Relaxed structures from a DFT study of an adlayer of EtCp on Ir(211)

They can include metastable forms and reference structures, such as a clean host or a free molecule. Learned potentials proposed many of the starting structures, and made any amorphous part.

A slab (C21H27Ir120), relaxed in rev-vdW-DF2 with the first 60 atoms held:
168
Lattice="13.643 0 0 -2.7286 13.3674 0 0 0 30" pbc="T T F"
Ir 6.822 0 6
Ir -0.273 1.337 6
Ir 6.276 2.674 6
Ir -0.819 4.01 6
Ir 5.73 5.347 6
Ir -1.364 6.684 6
Ir 5.184 8.02 6
Ir -1.91 9.357 6
Ir 4.639 10.694 6
Ir -2.456 12.031 6
Ir 2.183 0.446 6.788
Ir 8.732 1.782 6.788
Ir 1.637 3.119 6.788
Ir 8.186 4.456 6.788
Ir 1.091 5.792 6.788
Ir 7.64 7.129 6.788
Ir 0.546 8.466 6.788
Ir 7.094 9.803 6.788
Ir 0 11.139 6.788
Ir 6.549 12.476 6.788
Ir 11.187 0.891 7.575
Ir 4.093 2.228 7.575
Ir 10.642 3.565 7.575
Ir 3.547 4.901 7.575
Ir 10.096 6.238 7.575
Ir 3.002 7.575 7.575
Ir 9.55 8.912 7.575
Ir 2.456 10.248 7.575
Ir 9.004 11.585 7.575
Ir 1.91 12.922 7.575
Ir 0 0 8.363
Ir 6.549 1.337 8.363
Ir -0.546 2.674 8.363
Ir 6.003 4.01 8.363
Ir -1.091 5.347 8.363
Ir 5.457 6.684 8.363
Ir -1.637 8.02 8.363
Ir 4.912 9.357 8.363
Ir -2.183 10.694 8.363
Ir 4.366 12.031 8.363
Ir 9.004 0.446 9.151
Ir 1.91 1.782 9.151
Ir 8.459 3.119 9.151
Ir 1.364 4.456 9.151
Ir 7.913 5.792 9.151
Ir 0.819 7.129 9.151
Ir 7.367 8.466 9.151
Ir 0.273 9.803 9.151
Ir 6.822 11.139 9.151
Ir -0.273 12.476 9.151
Ir 4.366 0.891 9.938
Ir 10.914 2.228 9.938
Ir 3.82 3.565 9.938
Ir 10.369 4.901 9.938
Ir 3.274 6.238 9.938
Ir 9.823 7.575 9.938
Ir 2.729 8.912 9.938
Ir 9.277 10.248 9.938
Ir 2.183 11.585 9.938
Ir 8.732 12.922 9.938
Ir 13.339 1.33 10.723
Ir 6.248 2.664 10.72
Ir 12.794 4.007 10.719
Ir 5.7 5.35 10.714
Ir 12.25 6.674 10.712
Ir 5.16 8.018 10.719
Ir 11.704 9.351 10.719
Ir 4.614 10.69 10.718
Ir 11.157 12.028 10.714
Ir 4.067 13.358 10.717
Ir 2.155 0.443 11.459
Ir 8.708 1.779 11.454
Ir 1.608 3.111 11.455
Ir 8.152 4.45 11.456
Ir 1.058 5.782 11.453
Ir 7.61 7.128 11.454
Ir 0.511 8.46 11.457
Ir 7.07 9.798 11.454
Ir -0.032 11.134 11.461
Ir 6.529 12.466 11.455
Ir 11.188 0.884 12.289
Ir 4.098 2.231 12.297
Ir 10.646 3.552 12.286
Ir 3.555 4.877 12.287
Ir 10.091 6.251 12.28
Ir 3.008 7.566 12.255
Ir 9.551 8.92 12.299
Ir 2.459 10.26 12.255
Ir 9.005 11.583 12.331
Ir 1.906 12.946 12.29
Ir 6.55 1.335 13.112
Ir -0.546 2.681 13.116
Ir 5.996 4.02 13.096
Ir -1.093 5.348 13.144
Ir 5.452 6.676 13.148
Ir 12.006 8.009 13.09
Ir 4.902 9.359 13.142
Ir -2.178 10.704 13.097
Ir -2.719 13.363 13.123
Ir 4.367 12.026 13.151
Ir 8.945 0.437 13.753
Ir 1.861 1.771 13.754
Ir 8.425 3.12 13.788
Ir 1.341 4.466 13.777
Ir 7.893 5.789 13.775
Ir 0.796 7.128 13.78
Ir 7.313 8.451 13.758
Ir 0.251 9.79 13.796
Ir 6.796 11.13 13.783
Ir -0.28 12.467 13.784
Ir 10.265 4.883 14.496
Ir 3.162 6.257 14.5
Ir 2.632 8.891 14.496
Ir 2.099 11.534 14.504
Ir 4.317 0.868 14.596
Ir 10.847 2.234 14.568
Ir 3.723 3.582 14.611
Ir 9.773 7.529 14.588
Ir 9.226 10.216 14.594
Ir 8.683 12.93 14.58
H -0.69 9.432 15.688
H 7.358 3.012 15.888
C 12.32 0.423 16.37
H 8.011 0.541 16.377
C 11.942 1.863 16.389
H 6.543 5.349 16.37
H 13.351 0.092 16.501
C 3.078 2.756 16.546
H 5.962 11.491 16.51
C 3.544 1.338 16.553
C 4.993 1.378 16.621
H 12.665 2.656 16.585
C 10.499 7.845 16.64
C 9.058 8 16.575
C 8.77 9.463 16.573
C 10.05 10.146 16.628
C 10.532 1.924 16.733
C 5.404 2.771 16.684
C 4.236 3.602 16.724
C 11.098 9.156 16.658
H 2.067 3.044 16.833
C 6.797 3.241 16.842
C -1.11 9.441 16.759
H -1.127 11.613 16.754
C 8.417 13.037 16.77
C 10.051 0.573 16.912
H 2.933 0.533 16.964
H 5.626 0.569 16.987
H 11.031 6.953 16.971
H 8.344 7.272 16.957
H 7.835 9.859 16.973
H 10.221 11.159 16.983
H 10.015 2.793 17.138
H 4.229 4.624 17.099
C 8.645 0.18 17.214
C 6.968 4.718 17.169
H 8.038 4.961 17.246
H -0.579 8.599 17.231
H 8.395 12.028 17.17
C -0.732 10.787 17.368
H 0.362 10.894 17.386
C 5.677 12.054 17.416
H 7.295 2.609 17.598
H 4.61 11.854 17.593
H 8.308 0.752 18.1
H 6.483 4.983 18.122
H 6.244 11.662 18.274
H -1.115 10.891 18.396

A slab (C21H27Ir120), relaxed in rev-vdW-DF2 with the first 60 atoms held:
168
Lattice="13.643 0 0 -2.7286 13.3674 0 0 0 30" pbc="T T F"
Ir 6.822 0 6
Ir -0.273 1.337 6
Ir 6.276 2.674 6
Ir -0.819 4.01 6
Ir 5.73 5.347 6
Ir -1.364 6.684 6
Ir 5.184 8.02 6
Ir -1.91 9.357 6
Ir 4.639 10.694 6
Ir -2.456 12.031 6
Ir 2.183 0.446 6.788
Ir 8.732 1.782 6.788
Ir 1.637 3.119 6.788
Ir 8.186 4.456 6.788
Ir 1.091 5.792 6.788
Ir 7.64 7.129 6.788
Ir 0.546 8.466 6.788
Ir 7.094 9.803 6.788
Ir 0 11.139 6.788
Ir 6.549 12.476 6.788
Ir 11.187 0.891 7.575
Ir 4.093 2.228 7.575
Ir 10.642 3.565 7.575
Ir 3.547 4.901 7.575
Ir 10.096 6.238 7.575
Ir 3.002 7.575 7.575
Ir 9.55 8.912 7.575
Ir 2.456 10.248 7.575
Ir 9.004 11.585 7.575
Ir 1.91 12.922 7.575
Ir 0 0 8.363
Ir 6.549 1.337 8.363
Ir -0.546 2.674 8.363
Ir 6.003 4.01 8.363
Ir -1.091 5.347 8.363
Ir 5.457 6.684 8.363
Ir -1.637 8.02 8.363
Ir 4.912 9.357 8.363
Ir -2.183 10.694 8.363
Ir 4.366 12.031 8.363
Ir 9.004 0.446 9.151
Ir 1.91 1.782 9.151
Ir 8.459 3.119 9.151
Ir 1.364 4.456 9.151
Ir 7.913 5.792 9.151
Ir 0.819 7.129 9.151
Ir 7.367 8.466 9.151
Ir 0.273 9.803 9.151
Ir 6.822 11.139 9.151
Ir -0.273 12.476 9.151
Ir 4.366 0.891 9.938
Ir 10.914 2.228 9.938
Ir 3.82 3.565 9.938
Ir 10.369 4.901 9.938
Ir 3.274 6.238 9.938
Ir 9.823 7.575 9.938
Ir 2.729 8.912 9.938
Ir 9.277 10.248 9.938
Ir 2.183 11.585 9.938
Ir 8.732 12.922 9.938
Ir 13.34 1.333 10.718
Ir 6.252 2.669 10.718
Ir 12.792 4.005 10.713
Ir 5.705 5.344 10.719
Ir 12.249 6.682 10.726
Ir 5.16 8.013 10.72
Ir 11.709 9.356 10.722
Ir 4.612 10.692 10.724
Ir 11.163 12.015 10.717
Ir 4.069 13.363 10.723
Ir 7.071 9.8 11.448
Ir 2.151 0.431 11.458
Ir 8.704 1.778 11.454
Ir 1.602 3.11 11.456
Ir 8.164 4.446 11.455
Ir 1.057 5.795 11.457
Ir 7.614 7.126 11.452
Ir 0.516 8.471 11.482
Ir -0.027 11.122 11.48
Ir 6.525 12.474 11.451
Ir 4.101 2.219 12.25
Ir 11.185 0.899 12.299
Ir 10.638 3.564 12.329
Ir 3.547 4.911 12.252
Ir 10.098 6.233 12.29
Ir 3.006 7.6 12.281
Ir 9.555 8.898 12.289
Ir 2.459 10.248 12.285
Ir 9 11.6 12.284
Ir 1.922 12.901 12.282
Ir 6.54 1.334 13.146
Ir 13.093 2.679 13.098
Ir 6 4.006 13.146
Ir 12.551 5.337 13.121
Ir -1.638 8.022 13.111
Ir 4.914 9.366 13.122
Ir 11.456 10.694 13.144
Ir 4.37 12.023 13.14
Ir 10.906 13.361 13.09
Ir 5.449 6.693 13.152
Ir 7.847 5.788 13.749
Ir 8.95 0.43 13.757
Ir 1.878 1.782 13.793
Ir 8.427 3.11 13.779
Ir 1.343 4.444 13.78
Ir 0.801 7.082 13.764
Ir 7.336 8.467 13.775
Ir 6.801 11.133 13.775
Ir -0.307 12.506 13.765
Ir 0.219 9.797 13.905
Ir 4.264 0.917 14.497
Ir 3.725 3.546 14.494
Ir 3.191 6.173 14.498
Ir 9.168 10.231 14.499
Ir 10.845 2.199 14.599
Ir 10.296 4.912 14.576
Ir 9.761 7.589 14.571
Ir 2.649 8.854 14.561
Ir 2.097 11.608 14.561
Ir 8.677 12.878 14.59
H 0.9 1.438 15.731
C 0.412 9.842 16.084
H 5.554 9.169 16.181
C 11.138 5.731 16.395
H 6.826 6.286 16.417
C 10.87 7.194 16.391
C 1.496 8.847 16.379
C 1.052 11.167 16.383
H 7.263 3.791 16.52
H -0.59 9.66 16.493
C 10.341 1.429 16.567
H 12.135 5.331 16.588
H 11.655 7.93 16.559
C 2.455 10.976 16.648
C 9.372 13.214 16.648
C 7.93 13.337 16.568
C 12.672 1.171 16.677
C 11.604 2.138 16.653
H 0.426 3.651 16.724
C 9.889 5.076 16.747
C 9.476 7.376 16.749
H 1.267 7.84 16.735
C 2.739 9.521 16.678
C 0.462 1.479 16.788
H 0.47 12.014 16.75
H 9.389 1.807 16.941
C 8.874 6.079 16.907
H 7.228 12.591 16.94
H 11.741 3.151 17.024
H 9.918 12.332 16.985
H 9.777 4.071 17.148
H 9.028 8.289 17.139
C 7.438 5.841 17.229
C 5.246 9.474 17.193
H 5.28 10.575 17.226
H 3.092 11.699 17.162
H 0.987 0.656 17.303
C 0.812 2.844 17.369
H 1.903 2.967 17.411
C 7.043 4.38 17.425
H 3.834 7.844 17.414
C 3.85 8.942 17.516
H 5.962 4.297 17.609
H 5.985 9.09 17.913
H 7.185 6.442 18.124
H 7.571 3.926 18.279
H 0.403 2.972 18.384
H 3.609 9.166 18.576

A slab (C28H36Ir120), relaxed in rev-vdW-DF2 with the first 60 atoms held:
184
Lattice="13.643 0 0 -2.7286 13.3674 0 0 0 30" pbc="T T F"
Ir 6.822 0 6
Ir -0.273 1.337 6
Ir 6.276 2.674 6
Ir -0.819 4.01 6
Ir 5.73 5.347 6
Ir -1.364 6.684 6
Ir 5.184 8.02 6
Ir -1.91 9.357 6
Ir 4.639 10.694 6
Ir -2.456 12.031 6
Ir 2.183 0.446 6.788
Ir 8.732 1.782 6.788
Ir 1.637 3.119 6.788
Ir 8.186 4.456 6.788
Ir 1.091 5.792 6.788
Ir 7.64 7.129 6.788
Ir 0.546 8.466 6.788
Ir 7.094 9.803 6.788
Ir 0 11.139 6.788
Ir 6.549 12.476 6.788
Ir 11.187 0.891 7.575
Ir 4.093 2.228 7.575
Ir 10.642 3.565 7.575
Ir 3.547 4.901 7.575
Ir 10.096 6.238 7.575
Ir 3.002 7.575 7.575
Ir 9.55 8.912 7.575
Ir 2.456 10.248 7.575
Ir 9.004 11.585 7.575
Ir 1.91 12.922 7.575
Ir 0 0 8.363
Ir 6.549 1.337 8.363
Ir -0.546 2.674 8.363
Ir 6.003 4.01 8.363
Ir -1.091 5.347 8.363
Ir 5.457 6.684 8.363
Ir -1.637 8.02 8.363
Ir 4.912 9.357 8.363
Ir -2.183 10.694 8.363
Ir 4.366 12.031 8.363
Ir 9.004 0.446 9.151
Ir 1.91 1.782 9.151
Ir 8.459 3.119 9.151
Ir 1.364 4.456 9.151
Ir 7.913 5.792 9.151
Ir 0.819 7.129 9.151
Ir 7.367 8.466 9.151
Ir 0.273 9.803 9.151
Ir 6.822 11.139 9.151
Ir -0.273 12.476 9.151
Ir 4.366 0.891 9.938
Ir 10.914 2.228 9.938
Ir 3.82 3.565 9.938
Ir 10.369 4.901 9.938
Ir 3.274 6.238 9.938
Ir 9.823 7.575 9.938
Ir 2.729 8.912 9.938
Ir 9.277 10.248 9.938
Ir 2.183 11.585 9.938
Ir 8.732 12.922 9.938
Ir 13.341 1.331 10.722
Ir 6.247 2.666 10.717
Ir 12.795 4.008 10.718
Ir 5.699 5.346 10.711
Ir 12.252 6.674 10.713
Ir 5.155 8.014 10.722
Ir 11.705 9.349 10.717
Ir 4.609 10.692 10.718
Ir 11.156 12.03 10.711
Ir 4.066 13.358 10.713
Ir 2.155 0.444 11.457
Ir 8.706 1.779 11.455
Ir 1.612 3.114 11.453
Ir 8.154 4.449 11.459
Ir 1.068 5.781 11.454
Ir 7.612 7.128 11.457
Ir 0.52 8.463 11.455
Ir 7.07 9.798 11.453
Ir -0.032 11.132 11.459
Ir 6.525 12.465 11.454
Ir 11.189 0.885 12.288
Ir 4.095 2.236 12.297
Ir 10.647 3.551 12.282
Ir 3.548 4.9 12.327
Ir 10.092 6.252 12.28
Ir 3.003 7.569 12.288
Ir 9.552 8.92 12.297
Ir 2.461 10.235 12.282
Ir 9.005 11.584 12.327
Ir 1.906 12.936 12.28
Ir 6.552 1.33 13.097
Ir -0.546 2.678 13.117
Ir 6.004 4.021 13.09
Ir 5.463 6.678 13.123
Ir -1.634 8.014 13.096
Ir 4.911 9.361 13.116
Ir -2.182 10.705 13.09
Ir -2.722 13.362 13.123
Ir -1.089 5.34 13.153
Ir 4.369 12.024 13.153
Ir 8.944 0.436 13.751
Ir 1.864 1.766 13.758
Ir 8.427 3.12 13.792
Ir 1.34 4.446 13.779
Ir 7.901 5.79 13.778
Ir 0.759 7.12 13.75
Ir 7.321 8.449 13.758
Ir 0.241 9.804 13.792
Ir 6.797 11.13 13.779
Ir -0.285 12.473 13.778
Ir 10.275 4.884 14.497
Ir 2.089 11.568 14.497
Ir 4.337 0.853 14.592
Ir 10.841 2.232 14.57
Ir 3.75 3.537 14.6
Ir 3.224 6.247 14.578
Ir 9.794 7.537 14.592
Ir 2.655 8.916 14.569
Ir 9.208 10.221 14.6
Ir 8.681 12.93 14.578
H 7.512 2.868 15.804
H -0.673 9.553 15.801
H 7.97 0.44 16.373
C 12.286 0.423 16.386
C 11.893 1.858 16.409
H 6.8 5.181 16.377
H -0.217 7.124 16.369
C 4.1 7.107 16.386
C 3.707 8.541 16.409
H -1.386 11.866 16.375
H 13.319 0.104 16.527
H 0.539 4.743 16.465
H 5.133 6.788 16.527
H 5.999 11.426 16.47
C 3.64 1.31 16.576
C 5.092 1.262 16.629
H 12.606 2.654 16.627
C 3.25 2.75 16.568
C 10.55 7.946 16.628
C 9.098 7.993 16.576
H 4.419 9.337 16.628
C 8.708 9.434 16.568
C 10.476 1.901 16.735
C 5.588 2.619 16.67
C 4.474 3.519 16.659
C 2.289 8.584 16.734
C 11.046 9.303 16.669
C 9.932 10.203 16.659
C 6.987 3.059 16.801
C 2.928 6.342 16.769
C -1.198 9.744 16.799
C 8.386 13.026 16.77
C 10.011 0.543 16.911
H 2.279 3.086 16.935
C 1.824 7.227 16.909
H 7.738 9.769 16.936
H 5.677 0.404 16.958
H 2.988 0.538 16.987
H 4.581 4.534 17.026
H 11.136 7.088 16.957
H 8.447 7.222 16.987
H 10.039 11.218 17.025
H 9.948 2.768 17.13
H 1.761 9.452 17.128
C 8.617 0.098 17.207
C 7.198 4.522 17.168
H 8.275 4.739 17.245
H 2.898 5.331 17.158
C 0.43 6.782 17.204
C -0.987 11.207 17.166
H 0.09 11.423 17.244
H 8.357 12.015 17.159
C 0.24 5.279 17.384
C 5.7 11.963 17.388
H 7.517 2.399 17.502
H -0.667 9.084 17.499
H -0.821 5.05 17.563
H 4.638 11.733 17.567
H 8.258 0.636 18.105
H 6.72 4.778 18.127
H 0.07 7.32 18.101
H -1.465 11.462 18.125
H 0.821 4.889 18.235
H 6.281 11.573 18.238

A slab (C28H36Ir120), relaxed in rev-vdW-DF2 with the first 60 atoms held:
184
Lattice="13.643 0 0 -2.7286 13.3674 0 0 0 30" pbc="T T F"
Ir 6.822 0 6
Ir -0.273 1.337 6
Ir 6.276 2.674 6
Ir -0.819 4.01 6
Ir 5.73 5.347 6
Ir -1.364 6.684 6
Ir 5.184 8.02 6
Ir -1.91 9.357 6
Ir 4.639 10.694 6
Ir -2.456 12.031 6
Ir 2.183 0.446 6.788
Ir 8.732 1.782 6.788
Ir 1.637 3.119 6.788
Ir 8.186 4.456 6.788
Ir 1.091 5.792 6.788
Ir 7.64 7.129 6.788
Ir 0.546 8.466 6.788
Ir 7.094 9.803 6.788
Ir 0 11.139 6.788
Ir 6.549 12.476 6.788
Ir 11.187 0.891 7.575
Ir 4.093 2.228 7.575
Ir 10.642 3.565 7.575
Ir 3.547 4.901 7.575
Ir 10.096 6.238 7.575
Ir 3.002 7.575 7.575
Ir 9.55 8.912 7.575
Ir 2.456 10.248 7.575
Ir 9.004 11.585 7.575
Ir 1.91 12.922 7.575
Ir 0 0 8.363
Ir 6.549 1.337 8.363
Ir -0.546 2.674 8.363
Ir 6.003 4.01 8.363
Ir -1.091 5.347 8.363
Ir 5.457 6.684 8.363
Ir -1.637 8.02 8.363
Ir 4.912 9.357 8.363
Ir -2.183 10.694 8.363
Ir 4.366 12.031 8.363
Ir 9.004 0.446 9.151
Ir 1.91 1.782 9.151
Ir 8.459 3.119 9.151
Ir 1.364 4.456 9.151
Ir 7.913 5.792 9.151
Ir 0.819 7.129 9.151
Ir 7.367 8.466 9.151
Ir 0.273 9.803 9.151
Ir 6.822 11.139 9.151
Ir -0.273 12.476 9.151
Ir 4.366 0.891 9.938
Ir 10.914 2.228 9.938
Ir 3.82 3.565 9.938
Ir 10.369 4.901 9.938
Ir 3.274 6.238 9.938
Ir 9.823 7.575 9.938
Ir 2.729 8.912 9.938
Ir 9.277 10.248 9.938
Ir 2.183 11.585 9.938
Ir 8.732 12.922 9.938
Ir 13.345 1.336 10.725
Ir 6.247 2.673 10.715
Ir 12.801 4.001 10.72
Ir 5.702 5.343 10.726
Ir 12.253 6.675 10.719
Ir 5.159 8.02 10.725
Ir 11.704 9.357 10.715
Ir 4.615 10.685 10.72
Ir 11.159 12.026 10.726
Ir 4.067 13.358 10.719
Ir 8.708 1.773 11.45
Ir 8.164 4.454 11.446
Ir 0.523 8.457 11.45
Ir -0.022 11.138 11.446
Ir 2.161 0.449 11.454
Ir 1.606 3.121 11.482
Ir 1.067 5.774 11.482
Ir 7.619 7.133 11.454
Ir 7.064 9.804 11.482
Ir 6.524 12.458 11.482
Ir 11.204 0.869 12.279
Ir 4.097 2.226 12.316
Ir 10.633 3.59 12.298
Ir 3.545 4.889 12.279
Ir 10.097 6.242 12.277
Ir 3.019 7.553 12.279
Ir 9.554 8.91 12.316
Ir 2.448 10.274 12.298
Ir 9.002 11.573 12.279
Ir 1.911 12.926 12.277
Ir 6.546 1.343 13.095
Ir 13.091 2.669 13.142
Ir 6.008 4.007 13.139
Ir 12.549 5.341 13.097
Ir 5.462 6.675 13.137
Ir -1.64 8.026 13.095
Ir 4.905 9.353 13.142
Ir -2.177 10.691 13.139
Ir 4.364 12.024 13.097
Ir -2.724 13.358 13.137
Ir 7.865 5.773 13.75
Ir -0.321 12.456 13.75
Ir 8.966 0.471 13.754
Ir 1.878 1.747 13.766
Ir 8.43 3.104 13.768
Ir 0.78 7.155 13.753
Ir 7.335 8.431 13.766
Ir 0.245 9.788 13.768
Ir 1.304 4.458 13.914
Ir 6.761 11.141 13.914
Ir 10.817 2.203 14.492
Ir 3.735 3.534 14.549
Ir 2.631 8.887 14.492
Ir 9.193 10.218 14.549
Ir 4.333 0.847 14.558
Ir 10.326 4.851 14.631
Ir 3.183 6.263 14.569
Ir 9.79 7.53 14.558
Ir 2.14 11.535 14.63
Ir 8.64 12.947 14.569
C 1.521 4.52 16.094
C 6.978 11.204 16.094
H -1.055 5.586 16.231
H 4.401 12.268 16.231
C 5.49 0.466 16.326
C 11.521 5.781 16.275
C 10.947 7.15 16.326
C 3.334 12.464 16.274
C 2.587 3.506 16.362
C 2.17 5.847 16.422
C 8.044 10.189 16.362
C 7.628 12.53 16.422
H 8.679 0.507 16.512
H 8.023 2.978 16.472
H 0.53 4.311 16.519
H 7.18 5.343 16.498
H 0.494 7.191 16.51
H -0.165 9.664 16.472
H 5.987 10.995 16.52
H -1.006 12.028 16.498
C 4.079 0.302 16.621
H 6.095 1.333 16.596
C 3.838 4.167 16.642
C 9.536 6.985 16.621
H 11.552 8.017 16.596
C 9.296 10.851 16.641
H 2.321 2.501 16.688
C 3.58 5.618 16.65
H 7.779 9.184 16.688
C 9.038 12.302 16.65
C 10.54 4.845 16.776
C 9.284 5.532 16.765
C 2.353 11.529 16.776
C 1.097 12.216 16.766
C 9.577 0.259 17.108
H 10.188 1.18 17.116
C 1.391 6.942 17.107
H 2.002 7.864 17.116
H 3.477 1.01 17.193
H 4.687 3.717 17.16
H 10.736 3.855 17.183
C 7.954 5.015 17.219
H 4.238 6.327 17.158
H 8.933 7.692 17.193
H 10.144 10.401 17.159
H 2.548 10.538 17.183
C -0.233 11.7 17.22
H 9.696 13.011 17.158
C 7.869 3.51 17.428
C -0.319 10.195 17.428
H 6.88 3.229 17.822
H -1.308 9.915 17.821
H 8.625 3.154 18.145
H 0.437 9.838 18.145
H 7.717 5.544 18.165
H -0.47 12.229 18.165
H 0.351 5.659 18.543
C 0.988 6.557 18.536
H 5.81 12.342 18.544
C 6.447 13.24 18.537
H 8.611 0.686 19.017
H 0.424 7.371 19.015
H 1.876 6.344 19.152
H 7.335 13.028 19.152

A slab (C28H36Ir120), relaxed in rev-vdW-DF2 with the first 60 atoms held:
184
Lattice="13.643 0 0 -2.7286 13.3674 0 0 0 30" pbc="T T F"
Ir 6.822 0 6
Ir -0.273 1.337 6
Ir 6.276 2.674 6
Ir -0.819 4.01 6
Ir 5.73 5.347 6
Ir -1.364 6.684 6
Ir 5.184 8.02 6
Ir -1.91 9.357 6
Ir 4.639 10.694 6
Ir -2.456 12.031 6
Ir 2.183 0.446 6.788
Ir 8.732 1.782 6.788
Ir 1.637 3.119 6.788
Ir 8.186 4.456 6.788
Ir 1.091 5.792 6.788
Ir 7.64 7.129 6.788
Ir 0.546 8.466 6.788
Ir 7.094 9.803 6.788
Ir 0 11.139 6.788
Ir 6.549 12.476 6.788
Ir 11.187 0.891 7.575
Ir 4.093 2.228 7.575
Ir 10.642 3.565 7.575
Ir 3.547 4.901 7.575
Ir 10.096 6.238 7.575
Ir 3.002 7.575 7.575
Ir 9.55 8.912 7.575
Ir 2.456 10.248 7.575
Ir 9.004 11.585 7.575
Ir 1.91 12.922 7.575
Ir 0 0 8.363
Ir 6.549 1.337 8.363
Ir -0.546 2.674 8.363
Ir 6.003 4.01 8.363
Ir -1.091 5.347 8.363
Ir 5.457 6.684 8.363
Ir -1.637 8.02 8.363
Ir 4.912 9.357 8.363
Ir -2.183 10.694 8.363
Ir 4.366 12.031 8.363
Ir 9.004 0.446 9.151
Ir 1.91 1.782 9.151
Ir 8.459 3.119 9.151
Ir 1.364 4.456 9.151
Ir 7.913 5.792 9.151
Ir 0.819 7.129 9.151
Ir 7.367 8.466 9.151
Ir 0.273 9.803 9.151
Ir 6.822 11.139 9.151
Ir -0.273 12.476 9.151
Ir 4.366 0.891 9.938
Ir 10.914 2.228 9.938
Ir 3.82 3.565 9.938
Ir 10.369 4.901 9.938
Ir 3.274 6.238 9.938
Ir 9.823 7.575 9.938
Ir 2.729 8.912 9.938
Ir 9.277 10.248 9.938
Ir 2.183 11.585 9.938
Ir 8.732 12.922 9.938
Ir 13.346 1.34 10.724
Ir 6.247 2.674 10.713
Ir 12.804 4.003 10.717
Ir 5.703 5.341 10.723
Ir 12.252 6.672 10.725
Ir 5.16 8.023 10.724
Ir 11.704 9.358 10.713
Ir 4.618 10.686 10.716
Ir 11.16 12.025 10.723
Ir 4.066 13.356 10.725
Ir 8.165 4.455 11.446
Ir -0.021 11.139 11.446
Ir 2.163 0.448 11.451
Ir 8.7 1.769 11.458
Ir 1.61 3.125 11.482
Ir 1.071 5.776 11.485
Ir 7.62 7.132 11.451
Ir 0.514 8.453 11.458
Ir 7.068 9.808 11.482
Ir 6.529 12.46 11.485
Ir 11.201 0.88 12.271
Ir 4.097 2.222 12.316
Ir 10.638 3.58 12.278
Ir 3.547 4.893 12.277
Ir 10.102 6.243 12.299
Ir 3.015 7.564 12.271
Ir 9.554 8.906 12.316
Ir 2.452 10.264 12.278
Ir 9.004 11.577 12.277
Ir 1.916 12.927 12.299
Ir 6.54 1.352 13.097
Ir -0.546 2.674 13.15
Ir 6.01 4.007 13.133
Ir -1.09 5.337 13.102
Ir 5.459 6.681 13.125
Ir 11.998 8.036 13.097
Ir 4.912 9.358 13.15
Ir -2.176 10.691 13.133
Ir 4.367 12.02 13.102
Ir -2.727 13.365 13.125
Ir 7.856 5.772 13.747
Ir -0.329 12.455 13.747
Ir 8.962 0.468 13.776
Ir 1.88 1.753 13.761
Ir 8.436 3.114 13.771
Ir 0.776 7.151 13.777
Ir 7.337 8.437 13.761
Ir 0.25 9.797 13.771
Ir 1.307 4.463 13.944
Ir 6.764 11.147 13.944
Ir 10.817 2.22 14.492
Ir 3.755 3.542 14.543
Ir 3.204 6.274 14.534
Ir 2.631 8.904 14.492
Ir 9.212 10.226 14.543
Ir 8.661 12.958 14.534
Ir 4.275 0.856 14.603
Ir 10.314 4.856 14.588
Ir 9.732 7.54 14.603
Ir 2.128 11.54 14.588
H 7.848 0.231 15.837
H -0.338 6.915 15.837
C 1.612 4.562 16.14
C 7.069 11.246 16.14
C 2.701 3.563 16.399
C 2.276 5.886 16.411
C 8.158 10.247 16.399
C 7.733 12.57 16.411
C 3.621 0.015 16.532
H 7.13 2.52 16.498
C 9.506 5.27 16.54
C 9.078 6.699 16.532
H -1.053 9.204 16.499
C 1.321 11.954 16.54
C 3.954 4.254 16.601
H 0.623 4.369 16.577
C 10.953 5.266 16.645
C 3.694 5.708 16.616
C 9.412 10.938 16.6
H 6.081 11.053 16.577
C 2.768 11.95 16.645
C 9.152 12.393 16.616
C 4.803 0.825 16.712
C 11.403 6.64 16.708
C 10.261 7.509 16.712
C 3.218 13.324 16.707
H 9.92 0.061 16.803
H 2.617 0.316 16.829
C 7.349 0.388 16.841
H 2.471 2.568 16.782
H 1.734 6.745 16.803
H 8.074 7.001 16.828
C -0.837 7.071 16.842
H 7.929 9.252 16.782
H 8.857 4.477 16.91
H 5.628 6.572 16.879
H 0.672 11.16 16.911
H -2.558 13.258 16.877
H 11.564 4.433 16.997
H 3.379 11.118 16.996
H 12.477 1.021 17.095
H 4.828 1.835 17.114
H 4.84 3.839 17.087
H 4.293 7.704 17.095
H 10.285 8.519 17.114
H 10.297 10.523 17.086
C 7.557 1.84 17.255
H 8.632 2.067 17.323
C 4.617 6.673 17.313
C -0.629 8.523 17.257
H 0.447 8.748 17.327
C 10.075 13.357 17.313
H -0.314 6.373 17.519
H 5.144 13.058 17.519
H 7.096 2.056 18.232
H -1.091 8.738 18.234
C 4.666 6.438 18.83
C 10.126 13.122 18.829
H 5.023 5.425 19.069
H 10.484 12.109 19.068
H 13.533 0.474 19.313
H 3.667 6.556 19.278
H 5.343 7.157 19.315
H 9.128 13.239 19.279
